Relaxed structures from a DFT study of Y in place of Hf paired with a vacancy of O at the 180° domain wall on (100) in polar orthorhombic (Pca21) HfO2

They can include metastable forms and reference structures, such as a clean host or a free molecule. Learned potentials proposed many of the starting structures, and made any amorphous part.

The defect with the wall at one place (Hf63O127Y, charge +1), relaxed in r2SCAN+rVV10:
191
Lattice="5.0433 5.0175 0 -5.0433 5.0175 0 -0.0796 -0.0986 41.7542" pbc="T T T"
Hf -4.944 4.919 0.164
Hf 0.1 4.919 0.164
O -2.792 5.768 0.605
O 2.251 5.768 0.605
O -1.24 3.398 1.253
O -1.24 8.416 1.253
O 1.28 3.586 1.359
O 1.28 8.603 1.359
O -0.474 0.78 1.942
O -0.474 5.797 1.942
Hf -2.406 4.882 2.426
Hf 2.637 4.882 2.426
Hf 0.066 2.559 2.765
Hf 0.066 7.576 2.765
O -3.087 6.618 3.239
O 1.957 6.618 3.239
O -1.173 3.936 3.846
O 3.87 3.936 3.846
O -3.701 3.922 3.975
O 1.342 3.922 3.975
O -0.599 1.583 4.524
O -0.599 6.6 4.524
Hf -2.444 2.557 5.023
Hf -2.443 7.575 5.023
Hf 0.079 4.885 5.369
Hf 0.078 9.902 5.369
O -3.127 5.868 5.881
O 1.916 5.868 5.882
O -1.188 3.517 6.438
O -1.188 8.535 6.438
O 1.335 3.52 6.592
O 1.335 8.537 6.592
O -0.61 0.849 7.137
O -0.61 5.867 7.137
Hf -2.45 4.896 7.633
Hf 2.594 4.896 7.633
Hf 0.067 2.563 7.975
Hf 0.067 7.58 7.974
O -3.139 6.6 8.504
O 1.904 6.599 8.505
O -1.195 3.934 9.047
O 3.849 3.933 9.046
O -3.717 3.937 9.204
O 1.327 3.936 9.207
O -0.623 1.589 9.75
O -0.623 6.606 9.75
Hf -2.459 2.566 10.242
Hf -2.458 7.581 10.242
Hf 0.058 4.895 10.583
Hf 0.06 9.914 10.582
O -3.152 5.881 11.121
O 1.889 5.885 11.124
O -1.205 3.533 11.662
O -1.204 8.553 11.656
O 1.318 3.53 11.823
O 1.32 8.543 11.818
O -0.633 0.865 12.364
O -0.631 5.878 12.363
Hf 2.575 4.909 12.847
Hf -2.468 4.908 12.853
Hf 0.049 2.574 13.196
Hf 0.051 7.587 13.189
O -3.158 6.615 13.731
O 1.876 6.599 13.753
O -1.21 3.942 14.28
O 3.831 3.936 14.263
O -3.734 3.956 14.42
O 1.314 3.957 14.443
O -0.65 1.59 14.979
O -0.642 6.61 14.979
Hf -2.477 2.578 15.46
Hf 2.572 2.583 15.454
Hf 0.049 4.907 15.817
Hf 0.026 9.91 15.791
O -3.2 5.91 16.338
O 1.864 5.924 16.422
O -1.215 3.54 16.901
O -1.22 8.562 16.872
O 1.301 8.526 17.003
O 1.316 3.54 17.054
O -0.644 0.859 17.61
O -0.657 5.894 17.593
Hf -2.51 4.945 18.014
Hf 2.564 4.89 18.1
Hf 0.068 2.56 18.426
Hf 0.045 7.592 18.42
O -3.184 6.601 19.005
O 1.815 6.467 19.232
O 3.796 3.872 19.449
O -3.687 3.934 19.494
O -1.227 4.048 19.498
O 1.29 3.934 19.693
O -0.725 1.721 20.184
O -0.58 6.66 20.264
Hf -2.418 2.773 20.598
Hf -2.407 7.623 20.741
Y -4.935 4.946 21.032
Hf -0.026 4.875 21
O -2.953 5.881 21.606
O -1.138 3.546 22.112
O 1.414 3.828 22.225
O 1.412 8.414 22.194
O -1.186 8.512 22.228
O -0.41 5.803 22.867
O -0.537 0.869 23.002
Hf -2.393 4.893 23.347
Hf 2.749 4.789 23.546
Hf 0.218 2.604 23.675
Hf 0.175 7.547 23.652
O 2.175 6.665 23.95
O -2.761 6.775 24.041
O -1.229 3.737 24.768
O -3.753 4.122 24.771
O 1.301 4.099 24.88
O -1.205 8.75 24.885
O 0.325 1.707 25.541
O 0.302 6.695 25.545
Hf -2.655 2.535 25.924
Hf 2.403 2.521 26.011
Hf -0.081 4.861 26.312
Hf -0.049 9.907 26.307
O 3.022 5.785 26.643
O -2.038 5.752 26.676
O 1.192 8.471 27.344
O 1.184 3.453 27.394
O -1.343 3.489 27.456
O -1.336 8.537 27.485
O 0.571 0.791 28.049
O 0.562 5.805 28.042
Hf -2.609 4.832 28.562
Hf 2.428 4.848 28.562
Hf -0.091 2.529 28.906
Hf -0.091 7.543 28.899
O -1.947 6.572 29.347
O 3.093 6.578 29.35
O -3.873 3.902 29.939
O 1.173 3.912 29.953
O -1.35 3.89 30.085
O 3.691 3.89 30.09
O 0.582 1.554 30.636
O 0.581 6.572 30.635
Hf -2.62 2.528 31.168
Hf 2.426 2.53 31.167
Hf -0.094 4.861 31.514
Hf -0.097 9.878 31.511
O -1.941 5.832 31.987
O 3.102 5.832 31.987
O 1.163 8.503 32.546
O 1.164 3.483 32.551
O -1.359 3.491 32.699
O -1.359 8.509 32.701
O 0.579 0.821 33.247
O 0.581 5.84 33.246
Hf -2.622 4.861 33.775
Hf 2.422 4.859 33.777
Hf -0.105 2.529 34.119
Hf -0.106 7.547 34.119
O -1.948 6.576 34.608
O 3.095 6.576 34.608
O -3.89 3.906 35.157
O 1.154 3.907 35.159
O -1.367 3.907 35.309
O 3.677 3.906 35.31
O 0.571 1.558 35.867
O 0.57 6.575 35.867
Hf -2.634 2.54 36.382
Hf 2.41 2.54 36.383
Hf -0.112 4.867 36.729
Hf -0.112 9.885 36.729
O -1.958 5.841 37.222
O 3.086 5.841 37.222
O 1.146 3.501 37.774
O 1.146 8.519 37.774
O -1.382 3.488 37.902
O -1.382 8.506 37.902
O 0.53 0.806 38.509
O 0.53 5.824 38.509
Hf -2.621 4.865 38.987
Hf 2.423 4.865 38.987
Hf -0.149 2.542 39.325
Hf -0.149 7.56 39.325
O -2.083 6.645 39.805
O 2.96 6.646 39.805
O -3.835 3.838 40.389
O 1.209 3.838 40.389
O -1.315 4.027 40.495
O 3.729 4.027 40.495
O 0.234 1.656 41.144
O 0.234 6.674 41.144
Hf -2.655 2.505 41.588
Hf 2.389 2.505 41.588

The defect with the wall at one place (Hf63O127Y, charge +1), relaxed in r2SCAN+rVV10:
191
Lattice="5.0433 5.0175 0 -5.0433 5.0175 0 -0.0796 -0.0986 41.7542" pbc="T T T"
Hf -4.941 4.922 0.165
Hf 0.102 4.922 0.165
O -2.789 5.77 0.605
O 2.254 5.77 0.605
O -1.238 3.4 1.254
O -1.238 8.417 1.254
O 1.282 3.588 1.36
O 1.282 8.605 1.36
O -0.472 0.781 1.943
O -0.472 5.798 1.943
Hf -2.404 4.883 2.427
Hf 2.639 4.883 2.427
Hf 0.068 2.56 2.766
Hf 0.068 7.577 2.766
O -3.085 6.618 3.239
O 1.958 6.618 3.239
O -1.172 3.936 3.847
O 3.871 3.936 3.847
O -3.7 3.922 3.976
O 1.344 3.922 3.976
O -0.598 1.582 4.525
O -0.598 6.599 4.525
Hf -2.442 2.556 5.024
Hf -2.442 7.573 5.024
Hf 0.08 4.883 5.37
Hf 0.079 9.901 5.37
O -3.126 5.866 5.882
O 1.917 5.866 5.882
O -1.187 3.515 6.439
O -1.187 8.533 6.438
O 1.336 3.518 6.593
O 1.336 8.535 6.593
O -0.61 0.847 7.138
O -0.61 5.864 7.138
Hf -2.449 4.892 7.633
Hf 2.595 4.892 7.634
Hf 0.068 2.56 7.976
Hf 0.067 7.577 7.976
O -3.14 6.596 8.505
O 1.903 6.595 8.506
O -1.195 3.929 9.048
O 3.848 3.929 9.047
O -3.717 3.932 9.206
O 1.327 3.932 9.208
O -0.624 1.583 9.751
O -0.624 6.601 9.751
Hf -2.459 2.56 10.243
Hf -2.459 7.575 10.243
Hf 0.057 4.89 10.584
Hf 0.059 9.909 10.583
O -3.154 5.875 11.122
O 1.888 5.88 11.126
O -1.205 3.527 11.662
O -1.205 8.546 11.658
O 1.317 3.524 11.824
O 1.319 8.536 11.82
O -0.636 0.859 12.364
O -0.634 5.872 12.363
Hf 2.573 4.901 12.849
Hf -2.469 4.9 12.854
Hf 0.048 2.566 13.197
Hf 0.05 7.58 13.19
O -3.163 6.605 13.733
O 1.871 6.588 13.757
O -1.212 3.934 14.28
O 3.829 3.927 14.265
O -3.735 3.946 14.423
O 1.313 3.949 14.445
O -0.655 1.579 14.976
O -0.647 6.601 14.978
Hf -2.479 2.569 15.462
Hf 2.569 2.571 15.456
Hf 0.046 4.9 15.817
Hf 0.022 9.9 15.793
O -3.207 5.902 16.345
O 1.855 5.924 16.435
O -1.216 3.529 16.897
O -1.223 8.547 16.877
O 1.298 8.517 17.011
O 1.319 3.535 17.052
O -0.659 0.847 17.596
O -0.662 5.883 17.591
Hf -2.512 4.929 18.019
Hf 2.559 4.881 18.103
Hf 0.069 2.542 18.416
Hf 0.032 7.581 18.424
O -3.194 6.572 19.012
O 1.774 6.417 19.284
O -3.682 3.901 19.508
O 3.791 3.87 19.453
O -1.226 4.033 19.495
O 1.285 3.895 19.691
O -0.734 1.692 20.137
O -0.633 6.645 20.243
Hf -2.403 2.745 20.606
Hf 2.616 2.596 20.749
Y -4.951 4.925 21.026
Hf -0.013 4.886 20.978
O -3.033 5.923 21.66
O -1.122 3.553 22.085
O 1.413 3.873 22.243
O 1.436 8.399 22.229
O -1.187 8.476 22.251
O -0.756 0.966 22.834
O -0.48 5.84 22.813
Hf -2.375 4.872 23.348
Hf 2.749 4.805 23.552
Hf 0.159 2.575 23.681
Hf 0.135 7.535 23.692
O 1.959 6.564 24.135
O -3.039 6.637 24.154
O -1.119 3.877 24.717
O -3.651 3.939 24.823
O -1.102 8.88 24.842
O 1.393 3.887 24.927
O -0.446 1.59 25.466
O -0.468 6.585 25.515
Hf -2.396 2.525 25.945
Hf -2.399 7.51 26.017
Hf 0.169 4.839 26.315
Hf -4.856 4.851 26.321
O -2.788 5.668 26.668
O 2.286 5.701 26.66
O 1.289 3.273 27.449
O -1.238 3.611 27.397
O 1.285 8.293 27.401
O -1.234 8.634 27.432
O 0.279 0.687 28.163
O 0.298 5.696 28.16
Hf -2.624 4.832 28.587
Hf 2.421 4.846 28.582
Hf -0.079 2.527 28.919
Hf -0.076 7.537 28.909
O -2.031 6.618 29.296
O 3.004 6.631 29.308
O -3.859 3.932 29.971
O 1.187 3.94 29.986
O -1.338 3.887 30.079
O 3.705 3.881 30.084
O 0.559 1.586 30.661
O 0.554 6.607 30.664
Hf -2.62 2.541 31.172
Hf 2.425 2.544 31.17
Hf -0.09 4.867 31.515
Hf -0.094 9.884 31.513
O -1.953 5.831 31.969
O 3.091 5.831 31.971
O 1.169 3.488 32.563
O 1.167 8.509 32.559
O -1.355 3.5 32.697
O -1.355 8.518 32.7
O 0.574 0.824 33.252
O 0.577 5.842 33.253
Hf -2.621 4.868 33.775
Hf 2.423 4.866 33.778
Hf -0.101 2.538 34.121
Hf -0.101 7.555 34.121
O -1.949 6.586 34.602
O 3.094 6.586 34.602
O -3.885 3.915 35.162
O 1.158 3.916 35.164
O -1.363 3.914 35.308
O 3.68 3.913 35.31
O 0.571 1.566 35.869
O 0.571 6.584 35.87
Hf -2.63 2.547 36.382
Hf 2.413 2.546 36.383
Hf -0.108 4.873 36.73
Hf -0.108 9.891 36.73
O -1.956 5.846 37.222
O 3.088 5.846 37.221
O 1.15 3.506 37.776
O 1.15 8.523 37.775
O -1.378 3.493 37.901
O -1.378 8.511 37.902
O 0.533 0.81 38.511
O 0.533 5.828 38.511
Hf -2.618 4.869 38.987
Hf 2.426 4.869 38.987
Hf -0.146 2.546 39.326
Hf -0.146 7.564 39.326
O -2.08 6.649 39.805
O 2.963 6.65 39.805
O -3.832 3.841 40.39
O 1.212 3.841 40.39
O -1.312 4.03 40.495
O 3.732 4.03 40.495
O 0.237 1.659 41.145
O 0.237 6.676 41.145
Hf -2.652 2.507 41.588
Hf 2.391 2.507 41.588
